Relaxed structures from a DFT study of an N vacancy near the interface of Si3N4 on the polar faces of Al0.25Ga0.75N

They can include metastable forms and reference structures, such as a clean host or a free molecule. Learned potentials proposed many of the starting structures, and made any amorphous part.

A periodic cell (Al20Ga55H21N145Si50, charge +1), relaxed in r2SCAN:
291
Lattice="11.4786 0 0 -0.4415 11.4701 0 -0.3003 -0.2072 23.7841" pbc="T T T"
H 7.277 10.308 0.027
N 10.196 1.207 0.476
N 0.041 6.637 0.539
N 9.173 4.413 0.684
N 6.989 1.984 0.79
N 3.83 2.72 0.836
N 0.749 3.531 0.834
N 6.09 5.032 0.775
N 2.126 8.902 0.839
N 10.56 9.684 0.822
N 4.301 11.086 0.778
N 1.634 0.42 0.943
N 8.303 7.372 0.927
N 5.245 8.046 0.915
N 3.102 5.811 0.953
N 7.468 10.424 1.011
Ga 8.742 2.502 1.24
Al 0.404 1.685 1.347
Ga 10.139 7.86 1.332
Al 9.249 10.972 1.313
Ga 6.535 0.278 1.42
Ga 3.357 0.899 1.433
Ga 5.686 3.193 1.397
Ga 10.95 4.878 1.399
Ga 1.789 7.053 1.37
Al 0.838 10.191 1.408
Ga 2.577 4.101 1.452
Ga 7.835 5.574 1.452
Al 4.765 6.274 1.454
Ga 6.987 8.634 1.548
Ga 3.902 9.334 1.492
N 9.228 10.934 3.236
N 0.358 1.756 3.265
N 8.791 2.516 3.254
N 10.963 4.847 3.316
N 10.1 7.841 3.297
N 0.859 10.075 3.322
N 6.529 0.202 3.371
N 3.491 0.953 3.381
N 5.661 3.322 3.36
N 2.575 4.056 3.401
N 7.826 5.548 3.378
N 4.826 6.329 3.38
N 1.732 7.112 3.373
N 3.898 9.318 3.421
N 6.951 8.61 3.459
Ga 1.684 0.445 3.908
Ga 10.1 1.24 3.931
Ga 6.997 2.01 3.918
Al 3.04 5.828 3.914
Ga 10.547 9.645 3.929
Ga 3.9 2.752 3.979
Ga 0.805 3.517 3.956
Ga 9.201 4.286 3.952
Al 6.089 5.055 3.977
Ga -0.034 6.611 3.992
Ga 8.333 7.341 3.983
Al 5.218 8.079 4.017
Al 2.137 8.855 3.99
Ga 7.455 10.431 3.969
Ga 4.343 11.142 4.026
N 2.996 5.839 5.845
N 1.694 0.454 5.886
N 10.101 1.22 5.887
N 6.988 1.948 5.893
N 3.893 2.745 5.924
N 0.777 3.538 5.915
N 9.25 4.298 5.914
N 6.113 5.039 5.871
N 8.337 7.354 5.931
N 5.199 8.127 5.905
N 2.167 8.847 5.895
N 10.537 9.637 5.891
N 7.423 10.443 5.931
N -0.034 6.559 5.953
N 4.369 11.125 5.981
Al 6.545 0.206 6.52
Ga 0.389 1.732 6.545
Ga 8.76 2.484 6.493
Ga 5.668 3.244 6.515
Ga 2.571 4.046 6.514
Al 10.989 4.795 6.51
Ga 7.875 5.557 6.51
Ga 4.768 6.314 6.504
Al 1.724 7.092 6.485
Ga 10.109 7.866 6.548
Ga 6.983 8.633 6.519
Al 3.893 9.364 6.516
Ga 0.837 10.14 6.538
Ga 9.215 10.911 6.529
Ga 3.454 0.958 6.552
N 6.536 0.206 8.429
N 8.758 2.478 8.437
N 11.007 4.78 8.408
N 1.731 7.09 8.38
N 3.922 9.324 8.409
N 3.426 0.99 8.52
N 0.424 1.69 8.522
N 5.629 3.263 8.474
N 2.616 3.999 8.482
N 7.831 5.552 8.479
N 4.818 6.307 8.465
N 10.095 7.896 8.524
N 6.958 8.606 8.495
N 0.854 10.182 8.517
N 9.218 10.905 8.484
Ga 9.224 4.275 8.981
Al 6.077 5.011 9.014
Ga -0.022 6.583 9.012
Al 5.206 8.077 9.012
Ga 10.098 1.223 9.093
Ga 6.98 1.988 9.078
Al 3.898 2.742 9.094
Ga 0.852 3.501 9.125
Ga 3.019 5.804 9.09
Ga 8.317 7.35 9.071
Ga 2.157 8.849 9.112
Ga 7.435 10.419 9.066
Ga 4.31 11.126 9.062
Al 1.726 0.445 9.16
Ga 10.572 9.703 9.174
N 9.231 4.251 10.902
N 6.071 4.961 10.902
N 0.007 6.617 10.942
N 5.182 8.069 10.9
N 10.085 1.266 11.037
N 3.894 2.746 10.999
N 2.966 5.83 11.044
N 7.441 10.428 11.031
N 4.27 11.035 11.008
N 1.698 0.445 11.086
N 7.042 1.975 11.057
N 0.822 3.481 11.131
N 8.341 7.358 11.131
N 2.178 8.792 11.087
N 10.585 9.772 11.201
Ga 7.826 5.434 11.431
Ga 10.979 4.844 11.523
Ga 6.892 8.669 11.505
Ga 6.462 0.173 11.592
Al 8.805 2.53 11.559
Ga 5.65 3.195 11.634
Ga 4.777 6.258 11.568
Ga 10.227 7.935 11.553
Al 3.919 9.26 11.616
Ga 3.477 0.955 11.715
Al 0.361 1.69 11.652
Al 1.682 7.056 11.696
Ga 2.604 4.042 11.786
Ga 9.145 11.018 11.766
Ga 0.977 10.129 11.879
H 0.239 1.479 13.227
Si 8.339 7.269 13.24
H 3.71 1.098 13.286
N 8.02 5.623 13.347
N 6.123 -0.01 13.428
N 8.992 2.9 13.358
N 10.772 5.209 13.445
N 6.973 8.261 13.405
N 5.03 6.093 13.46
N 9.925 7.8 13.466
N 1.349 7.168 13.565
N 4.082 8.668 13.565
N 5.575 3.128 13.733
N 2.94 4.288 13.657
N 9.063 -0.025 13.792
N 1.605 9.833 13.817
H 6.545 3.394 13.94
Si 9.15 4.518 13.895
H -0.033 4.55 13.881
H 4.273 9.605 13.961
Si -0.267 6.852 14.131
Si 5.519 7.591 14.072
Si 4.543 4.647 14.219
H 0.44 2.649 14.296
Si 2.397 8.333 14.326
H 9.358 10.95 14.35
Si 5.643 1.331 14.462
Si 7 11.176 14.481
Si 8.879 1.7 14.557
N 0.535 3.401 14.991
N 7.299 1.377 15.134
Si 2.155 3.916 15.125
Si 0.925 10.6 15.118
N 1.545 0.802 15.383
N 10.699 10.634 15.548
N 9.171 4.306 15.564
N 3.361 2.755 15.709
N 4.696 0.469 15.773
N 10.112 1.827 15.774
N 5.828 7.643 15.773
N 6.69 10.161 15.791
N 4.675 4.865 15.943
N 10.976 6.857 15.862
Si 10.599 3.461 16.019
N 2.887 8.034 15.994
Si -0.08 0.802 16.15
Si 3.044 1.187 16.147
H 9.016 5.105 16.167
N 1.897 5.291 16.238
Si 7.218 8.581 16.323
N 1.325 9.997 16.747
Si 4.518 3.376 16.849
Si 9.655 7.7 16.754
Si 4.466 7.925 16.752
Si 5.325 10.856 16.779
H 6.42 2.109 16.932
Si 3.4 5.43 17.05
Si 0.433 5.802 16.992
Si -0.321 10.198 17.175
N 11.024 4.253 17.446
N 4.301 9.568 17.376
Si 2.562 9.147 17.452
N 5.684 2.394 17.583
H 6.755 6.058 17.731
N 2.613 1.364 17.792
N 10.301 8.949 17.82
N -0.117 0.321 17.872
N 9.324 6.483 17.92
N 6.866 0.139 18.032
N 3.457 4.033 18.047
N 4.068 6.715 17.95
N 7.095 8.784 18.039
H 2.09 0.613 18.215
N 0.571 6.784 18.425
H 8.747 2.14 18.497
Si 7.885 6.002 18.672
Si 2.654 2.752 18.793
Si 7.379 10.382 18.759
Si 10.041 3.906 18.901
Si 5.911 1.292 19.006
N 9.649 2.22 18.961
N 8.336 4.439 19.194
Si 10.527 6.549 19.199
N 2.118 8.858 19.186
Si 10.371 0.704 19.28
N 8.978 10.702 19.378
Si 10.102 9.325 19.521
Si 6.499 8.142 19.599
Si 4.266 6.294 19.678
N 4.972 -0.043 19.803
N 1.269 3.042 19.81
Si 1.583 7.284 19.786
N 10.905 5.011 19.911
N 3.788 2.33 19.989
N 5.412 4.917 20.021
N 2.543 5.877 20.105
N 7.48 6.868 20.132
N 4.886 7.942 20.131
N 6.386 2.488 20.232
N 9.876 7.792 20.171
N 6.634 9.776 20.187
Si 7.101 4.051 20.303
N 2.138 0.333 20.36
Si 1.721 10.077 20.434
Si 1.101 4.673 20.453
N -0.025 9.901 20.464
Si 3.769 0.763 20.65
Si 4.881 3.389 20.618
Si 4.776 9.755 20.665
Si 1.123 1.612 20.907
N 10.985 0.951 20.999
H -0.376 10.721 20.978
Si 8.686 7.388 21.338
N 0.693 7.384 21.411
H 0.158 8.252 21.379
N 3.135 9.893 21.531
Si 7.255 10.114 21.787
N 8.361 0.301 22.02
N 7.343 4.327 22.04
N 0.76 4.842 22.169
N 9.539 6.043 22.222
N 8.204 8.767 22.187
N 4.068 0.956 22.33
N 4.504 3.662 22.276
N 5.524 10.165 22.269
H 7.558 0.848 22.356
Si 9.802 1.269 22.375
N 1.665 2.313 22.391
N 10.102 3.048 22.378
H 5.474 6.153 22.403
Si -0.17 6.256 22.497
Si 8.953 4.415 22.692
Si 5.762 4.761 22.805
Si 4.043 10.842 22.813
Si 3.418 2.426 22.898
Si 0.366 3.364 22.893
H 1.901 8.675 23.602
H 10.202 9.451 23.581
H 7.943 7.318 23.7
H 4.977 7.895 23.678

A periodic cell (Al20Ga55H21N145Si50, charge -1), relaxed in r2SCAN:
291
Lattice="11.4786 0 0 -0.4415 11.4701 0 -0.3003 -0.2072 23.7841" pbc="T T T"
H 7.224 10.32 0.037
N 10.206 1.215 0.496
N 0.031 6.622 0.525
N 9.163 4.42 0.689
N 6.998 1.983 0.789
N 3.839 2.722 0.843
N 6.08 5.031 0.758
N 2.126 8.898 0.826
N 10.564 9.681 0.81
N 4.305 11.097 0.799
N 0.752 3.521 0.855
N 8.296 7.373 0.913
N 5.241 8.048 0.906
N 1.638 0.416 0.952
N 3.102 5.808 0.962
N 7.464 10.427 1.013
Ga 8.753 2.506 1.237
Ga 1.775 7.045 1.342
Ga 10.143 7.849 1.301
Al 9.251 10.97 1.294
Ga 6.538 0.284 1.432
Ga 3.359 0.901 1.438
Al 0.409 1.682 1.355
Ga 5.693 3.194 1.388
Ga 10.95 4.881 1.387
Ga 7.825 5.576 1.437
Al 4.763 6.273 1.443
Al 0.839 10.183 1.398
Ga 2.574 4.099 1.451
Ga 6.987 8.634 1.535
Ga 3.896 9.333 1.484
N 9.229 10.926 3.219
N 0.362 1.743 3.272
N 8.792 2.505 3.25
N 10.965 4.836 3.306
N 10.101 7.832 3.274
N 0.863 10.064 3.313
N 6.528 0.198 3.375
N 3.492 0.946 3.384
N 5.664 3.313 3.35
N 2.579 4.047 3.4
N 7.822 5.539 3.363
N 4.828 6.323 3.366
N 1.734 7.105 3.356
N 6.948 8.604 3.444
N 3.897 9.312 3.412
Ga 1.686 0.431 3.908
Ga 10.1 1.227 3.926
Ga 6.999 2.005 3.92
Ga 9.204 4.277 3.935
Al 3.041 5.822 3.901
Ga 10.548 9.635 3.909
Ga 3.903 2.745 3.977
Ga 0.806 3.509 3.95
Al 6.086 5.047 3.963
Ga -0.031 6.601 3.971
Ga 8.335 7.333 3.96
Al 5.216 8.07 4.002
Al 2.138 8.842 3.982
Ga 7.459 10.424 3.955
Ga 4.344 11.132 4.027
N 6.104 5.022 5.848
N 3 5.825 5.832
N 1.699 0.434 5.882
N 10.103 1.198 5.879
N 6.987 1.933 5.89
N 3.895 2.728 5.919
N 0.782 3.52 5.905
N 9.256 4.276 5.888
N -0.025 6.539 5.925
N 8.338 7.34 5.9
N 5.192 8.113 5.881
N 2.169 8.832 5.887
N 10.541 9.628 5.864
N 7.425 10.434 5.908
N 4.372 11.107 5.98
Al 6.551 0.187 6.523
Ga 0.391 1.713 6.537
Ga 8.764 2.467 6.485
Ga 5.669 3.233 6.514
Ga 2.575 4.032 6.508
Al 10.992 4.78 6.495
Ga 7.874 5.533 6.473
Ga 4.772 6.304 6.5
Al 1.726 7.075 6.478
Ga 10.119 7.851 6.513
Ga 6.977 8.624 6.488
Al 3.895 9.344 6.519
Ga 0.835 10.12 6.537
Ga 9.214 10.886 6.527
Ga 3.456 0.941 6.555
N 6.544 0.177 8.428
N 8.763 2.449 8.422
N 11.01 4.759 8.384
N 7.827 5.512 8.409
N 1.736 7.069 8.37
N 6.946 8.596 8.431
N 3.928 9.299 8.409
N 3.428 0.968 8.518
N 0.427 1.663 8.505
N 5.63 3.244 8.468
N 2.621 3.978 8.47
N 4.827 6.293 8.455
N 10.114 7.877 8.454
N 0.852 10.155 8.51
N 9.214 10.867 8.477
Ga 9.218 4.259 8.962
Al 6.092 4.996 9.011
Ga -0.029 6.569 9.004
Ga 8.316 7.328 8.975
Al 5.229 8.061 9.028
Ga 10.101 1.185 9.08
Ga 6.982 1.964 9.072
Al 3.901 2.723 9.097
Ga 0.853 3.478 9.109
Ga 3.028 5.786 9.085
Ga 2.162 8.828 9.114
Ga 7.433 10.369 9.089
Ga 4.315 11.102 9.066
Al 1.723 0.415 9.158
Ga 10.568 9.657 9.181
N 9.226 4.228 10.868
N 6.094 4.956 10.892
N -0.006 6.6 10.926
N 8.341 7.321 10.876
N 5.229 8.055 10.918
N 10.089 1.219 11.014
N 7.042 1.946 11.041
N 3.902 2.727 10.997
N 2.975 5.81 11.031
N 4.272 11.015 11.005
N 1.69 0.404 11.075
N 0.829 3.445 11.102
N 2.195 8.774 11.085
N 7.436 10.358 11.059
N 10.567 9.706 11.2
Ga 7.866 5.514 11.421
Al 8.812 2.501 11.514
Ga 10.978 4.813 11.477
Ga 6.471 0.135 11.59
Al 0.36 1.657 11.64
Ga 5.668 3.196 11.622
Ga 4.796 6.247 11.565
Ga 10.087 7.854 11.558
Ga 7.009 8.53 11.585
Al 3.948 9.234 11.619
Ga 3.469 0.929 11.711
Al 1.679 7.037 11.669
Ga 2.6 4.024 11.779
Ga 9.143 10.972 11.765
Ga 0.951 10.078 11.886
H 0.26 1.459 13.216
H 3.643 1.076 13.279
N 9.066 2.808 13.298
N 8.024 5.509 13.294
N 6.104 0.029 13.423
N 10.803 5.128 13.4
N 9.927 7.699 13.432
N 5.002 6.103 13.466
N 1.392 7.131 13.535
N 7.042 8.136 13.47
N 4.089 8.679 13.57
N 5.551 3.147 13.73
N 2.901 4.287 13.655
N 9.046 -0.059 13.819
Si 9.171 4.422 13.824
H -0.01 4.467 13.833
N 1.554 9.796 13.847
H 6.513 3.441 13.941
Si 8.365 7.073 13.908
H 4.271 9.613 13.973
Si -0.223 6.788 14.059
Si 5.527 7.59 14.099
Si 4.502 4.663 14.21
Si 2.396 8.318 14.329
H 0.44 2.609 14.352
H 9.311 10.896 14.389
Si 5.643 1.367 14.467
Si 6.967 11.21 14.489
Si 8.894 1.689 14.559
N 0.519 3.373 15.034
N 7.299 1.417 15.117
Si 2.126 3.929 15.141
Si 0.894 10.557 15.17
N 1.522 0.772 15.39
N 9.123 4.176 15.494
N 3.335 2.77 15.708
N 10.679 10.596 15.66
N 4.677 0.505 15.769
N 10.108 1.795 15.796
N 10.952 6.798 15.772
N 5.819 7.698 15.803
N 6.588 10.241 15.802
N 4.638 4.896 15.929
Si 10.572 3.441 16.049
Si 9.207 7.255 16.042
N 2.872 8.039 15.999
Si 3.027 1.192 16.127
H 8.756 4.888 16.105
Si -0.089 0.784 16.189
N 1.864 5.293 16.258
Si 7.205 8.716 16.341
Si 4.513 3.405 16.822
Si 4.445 7.96 16.757
N 1.333 10.008 16.796
Si 5.275 10.903 16.813
H 6.448 2.162 16.941
Si 0.367 5.801 16.981
Si 3.369 5.453 17.06
Si -0.29 10.229 17.295
N 10.95 4.321 17.428
N 4.258 9.593 17.408
Si 2.535 9.139 17.525
N 5.694 2.455 17.563
N 9.178 6.697 17.694
N 2.638 1.346 17.78
H 6.703 6.088 17.783
N -0.102 0.386 17.923
N 3.472 4.044 18.045
N 4.041 6.746 17.956
N 6.814 0.199 18.066
N 7.068 8.892 18.06
H 2.114 0.604 18.217
N 10.512 9.108 18.235
H 8.785 2.255 18.439
N 0.508 6.833 18.361
Si 7.899 6.091 18.646
Si 10.408 7.457 18.621
Si 2.737 2.724 18.782
Si 7.361 10.471 18.809
Si 5.834 1.373 19.034
N 9.653 2.337 18.962
Si 10.092 4.046 18.972
N 8.366 4.552 19.185
Si 10.36 0.838 19.295
N 2.028 8.868 19.271
N 8.944 10.866 19.484
Si 6.51 8.201 19.591
Si 4.232 6.338 19.682
Si 1.467 7.249 19.802
Si 10.11 9.567 19.846
N 4.991 -0.099 19.853
N 4.002 2.236 19.851
N 1.458 3.004 19.875
N 11.021 4.926 19.999
N 5.402 4.959 20.037
N 2.518 5.898 20.076
N 7.494 6.924 20.115
N 4.895 7.978 20.137
N 6.457 2.552 20.231
N 9.847 7.919 20.168
N 6.66 9.807 20.235
Si 7.128 4.132 20.28
N 2.162 0.324 20.377
Si 1.111 4.636 20.463
Si 4.931 3.403 20.606
Si 1.719 10.064 20.563
Si 3.797 0.73 20.657
Si 4.796 9.754 20.706
Si 1.161 1.618 20.92
N -0.02 9.957 20.895
N 10.996 1.043 21.004
Si 8.713 7.394 21.315
N 0.687 7.385 21.447
H -0.254 10.813 21.393
H 0.19 8.276 21.491
N 3.151 9.88 21.614
Si 7.282 10.125 21.823
N 7.336 4.379 22.038
N 8.376 0.315 22.083
N 0.842 4.835 22.227
N 9.536 6.046 22.215
N 8.241 8.775 22.207
N 4.083 0.966 22.336
N 4.484 3.66 22.252
N 5.549 10.162 22.322
Si 9.813 1.308 22.384
N 1.671 2.285 22.434
N 10.1 3.071 22.428
Si -0.169 6.217 22.435
H 5.425 6.17 22.412
H 7.588 0.84 22.483
Si 8.95 4.436 22.69
Si 5.746 4.777 22.782
Si 4.062 10.85 22.838
Si 3.416 2.425 22.907
Si 0.382 3.371 22.909
H 1.902 8.673 23.588
H 10.214 9.447 23.569
H 7.941 7.324 23.685
H 4.971 7.9 23.669

A periodic cell (Al20Ga55H21N145Si50, net moment 1 μB), relaxed in r2SCAN:
291
Lattice="11.4786 0 0 -0.4415 11.4701 0 -0.3003 -0.2072 23.7841" pbc="T T T"
H 7.236 10.328 0.028
N 10.21 1.214 0.497
N 0.037 6.622 0.525
N 9.171 4.421 0.691
N 7.004 1.983 0.791
N 3.847 2.717 0.846
N 6.084 5.028 0.759
N 2.13 8.898 0.833
N 10.568 9.682 0.814
N 4.317 11.089 0.797
N 0.758 3.519 0.863
N 8.302 7.375 0.908
N 5.247 8.046 0.91
N 1.644 0.416 0.959
N 3.107 5.807 0.969
N 7.471 10.426 1.007
Ga 8.756 2.509 1.243
Ga 1.78 7.045 1.348
Ga 10.148 7.85 1.305
Al 9.256 10.97 1.299
Ga 6.547 0.283 1.436
Ga 3.367 0.895 1.442
Al 0.414 1.682 1.363
Ga 5.699 3.193 1.395
Ga 10.957 4.882 1.393
Ga 7.831 5.578 1.438
Al 4.768 6.273 1.448
Al 0.843 10.184 1.405
Ga 2.581 4.097 1.457
Ga 6.992 8.636 1.535
Ga 3.902 9.33 1.49
N 9.231 10.932 3.225
N 0.364 1.749 3.279
N 8.795 2.512 3.256
N 10.968 4.842 3.312
N 10.104 7.838 3.279
N 0.864 10.07 3.32
N 6.533 0.204 3.38
N 3.497 0.95 3.388
N 5.668 3.319 3.356
N 2.581 4.051 3.407
N 7.825 5.546 3.365
N 4.832 6.328 3.372
N 1.736 7.111 3.362
N 6.952 8.611 3.446
N 3.9 9.317 3.418
Ga 1.688 0.437 3.91
Ga 10.102 1.234 3.932
Ga 7.003 2.011 3.925
Ga 9.206 4.285 3.94
Al 3.044 5.828 3.903
Ga 10.549 9.642 3.914
Ga 3.907 2.75 3.979
Ga 0.808 3.515 3.956
Al 6.09 5.054 3.968
Ga -0.03 6.608 3.977
Ga 8.337 7.34 3.963
Al 5.22 8.077 4.005
Al 2.139 8.849 3.986
Ga 7.463 10.43 3.96
Ga 4.348 11.137 4.03
N 3.001 5.839 5.838
N 1.698 0.447 5.888
N 10.101 1.212 5.889
N 6.99 1.946 5.898
N 3.897 2.739 5.923
N 0.779 3.534 5.916
N 9.255 4.29 5.897
N 6.107 5.035 5.856
N -0.027 6.552 5.935
N 8.338 7.352 5.906
N 5.194 8.125 5.886
N 2.168 8.845 5.893
N 10.539 9.643 5.873
N 7.427 10.446 5.917
N 4.373 11.119 5.986
Al 6.551 0.2 6.524
Ga 0.389 1.725 6.541
Ga 8.765 2.484 6.492
Ga 5.67 3.246 6.516
Ga 2.575 4.045 6.502
Al 10.988 4.794 6.504
Ga 7.875 5.549 6.481
Ga 4.773 6.317 6.501
Al 1.725 7.088 6.479
Ga 10.117 7.865 6.515
Ga 6.978 8.636 6.492
Al 3.896 9.356 6.519
Ga 0.834 10.134 6.539
Ga 9.214 10.902 6.534
Ga 3.455 0.953 6.553
N 6.541 0.196 8.434
N 8.76 2.474 8.437
N 11 4.779 8.405
N 7.827 5.538 8.423
N 1.732 7.089 8.374
N 6.945 8.614 8.44
N 3.927 9.316 8.414
N 3.422 0.986 8.521
N 0.421 1.68 8.518
N 5.63 3.264 8.475
N 2.62 3.997 8.467
N 4.826 6.312 8.463
N 10.109 7.899 8.461
N 0.848 10.176 8.519
N 9.213 10.892 8.494
Ga 9.205 4.283 8.979
Al 6.093 5.017 9.013
Ga -0.033 6.597 9.004
Ga 8.316 7.353 8.988
Al 5.228 8.081 9.031
Ga 10.094 1.213 9.092
Ga 6.98 1.982 9.07
Al 3.898 2.742 9.086
Ga 0.855 3.496 9.098
Ga 3.025 5.804 9.075
Ga 2.159 8.849 9.109
Ga 7.429 10.387 9.086
Ga 4.31 11.121 9.057
Al 1.72 0.436 9.163
Ga 10.564 9.674 9.182
N 9.203 4.263 10.904
N 6.098 4.981 10.901
N -0.012 6.632 10.934
N 8.343 7.36 10.9
N 5.227 8.08 10.93
N 10.074 1.263 11.044
N 7.035 1.965 11.046
N 3.895 2.748 10.989
N 2.97 5.831 11.024
N 4.263 11.038 11.001
N 1.686 0.433 11.095
N 0.832 3.471 11.096
N 2.187 8.802 11.084
N 7.431 10.383 11.063
N 10.56 9.727 11.214
Ga 10.982 4.836 11.432
Al 8.784 2.536 11.537
Ga 7.847 5.573 11.454
Ga 6.463 0.154 11.579
Al 0.358 1.692 11.641
Ga 5.659 3.216 11.604
Ga 4.786 6.266 11.552
Ga 10.087 7.877 11.593
Ga 7.003 8.563 11.596
Al 3.936 9.261 11.613
Ga 3.474 0.955 11.7
Al 1.683 7.065 11.655
Ga 9.138 10.995 11.744
Ga 2.605 4.048 11.768
Ga 0.942 10.102 11.885
H 0.227 1.541 13.224
H 3.722 1.127 13.284
N 8.038 5.626 13.342
N 6.08 0.023 13.408
N 8.968 2.878 13.363
N 10.808 5.134 13.362
N 5.006 6.113 13.451
N 1.413 7.147 13.526
N 9.967 7.737 13.494
N 7.024 8.198 13.508
N 2.931 4.291 13.648
N 4.06 8.703 13.57
N 5.551 3.146 13.698
N 9.014 -0.035 13.833
H -0.002 4.473 13.789
Si 9.182 4.501 13.762
N 1.516 9.824 13.85
H 6.525 3.394 13.9
Si -0.179 6.778 14.043
Si 8.387 7.209 13.998
H 4.264 9.633 13.973
Si 5.485 7.608 14.077
Si 4.538 4.662 14.197
H 0.442 2.653 14.327
Si 2.372 8.355 14.335
Si 5.567 1.353 14.43
H 9.289 10.92 14.398
Si 8.851 1.669 14.546
Si 6.921 11.211 14.488
N 0.54 3.419 15.01
N 7.253 1.425 15.111
Si 2.174 3.925 15.129
Si 0.84 10.603 15.155
N 1.469 0.818 15.382
N 9.219 4.532 15.553
N 10.618 10.659 15.644
N 3.353 2.746 15.692
N -0.416 6.532 15.743
N 4.631 0.483 15.758
N 10.051 1.902 15.792
N 5.701 7.676 15.784
N 6.507 10.234 15.782
H 8.356 4.119 15.92
N 4.718 4.843 15.922
Si 9.362 6.384 16.013
N 2.793 8.062 16.015
Si 2.991 1.184 16.124
Si 10.643 3.494 16.052
Si -0.143 0.839 16.193
N 1.975 5.254 16.276
Si 7.04 8.683 16.29
Si 4.553 3.347 16.806
Si 4.358 7.96 16.767
N 1.281 10.053 16.779
Si 5.224 10.901 16.817
H 6.455 2.062 16.924
Si 0.507 5.722 17.023
Si 3.471 5.4 17.073
Si -0.344 10.263 17.273
N 4.208 9.594 17.414
N 11.039 4.265 17.473
Si 2.471 9.171 17.517
N 5.728 2.405 17.551
N 9.208 6.624 17.682
N 2.618 1.339 17.777
H 6.738 6.03 17.753
N -0.145 0.415 17.911
N 3.542 3.997 18.047
N 4.066 6.721 17.954
N 7.076 8.852 18.009
N 6.802 0.165 18.053
H 2.081 0.607 18.214
N 10.498 9.107 18.195
N 0.54 6.827 18.337
H 8.714 2.274 18.61
Si 7.913 6.053 18.649
Si 10.43 7.454 18.557
Si 2.766 2.704 18.79
Si 7.365 10.444 18.776
Si 5.833 1.347 19.044
N 9.648 2.33 19
Si 10.124 4.021 19.014
N 8.388 4.525 19.197
Si 10.347 0.826 19.317
N 2.008 8.867 19.259
N 8.942 10.844 19.469
Si 6.512 8.174 19.569
Si 4.245 6.32 19.689
N 4.036 2.198 19.84
Si 1.473 7.242 19.805
Si 10.11 9.541 19.825
N 5 -0.124 19.852
N 1.496 2.999 19.889
N -0.42 4.924 20.008
N 5.416 4.939 20.035
N 2.53 5.889 20.074
N 7.509 6.91 20.088
N 9.863 7.885 20.113
N 4.902 7.959 20.126
N 6.476 2.531 20.229
N 6.67 9.777 20.203
Si 7.143 4.11 20.294
N 2.165 0.313 20.375
Si 1.143 4.628 20.483
Si 4.946 3.38 20.607
Si 1.714 10.055 20.563
Si 3.804 0.699 20.664
Si 4.802 9.733 20.698
Si 1.17 1.608 20.928
N -0.028 9.943 20.877
N 11.006 1.027 21.011
Si 8.742 7.377 21.29
N 0.694 7.377 21.442
H -0.272 10.799 21.373
H 0.192 8.266 21.483
N 3.158 9.87 21.604
Si 7.3 10.109 21.797
N 7.346 4.37 22.042
N 8.387 0.301 22.072
N 4.492 3.644 22.247
N 0.862 4.828 22.24
N 9.55 6.035 22.204
N 8.275 8.767 22.165
N 4.091 0.95 22.337
N 5.563 10.144 22.302
Si 9.819 1.299 22.396
N 1.678 2.272 22.442
N 10.111 3.065 22.428
Si -0.156 6.209 22.441
H 5.427 6.157 22.405
H 7.594 0.82 22.471
Si 8.961 4.429 22.695
Si 5.75 4.768 22.785
Si 4.077 10.834 22.837
Si 3.425 2.411 22.913
Si 0.392 3.364 22.919
H 1.905 8.673 23.595
H 10.222 9.448 23.572
H 7.951 7.318 23.679
H 4.974 7.897 23.673
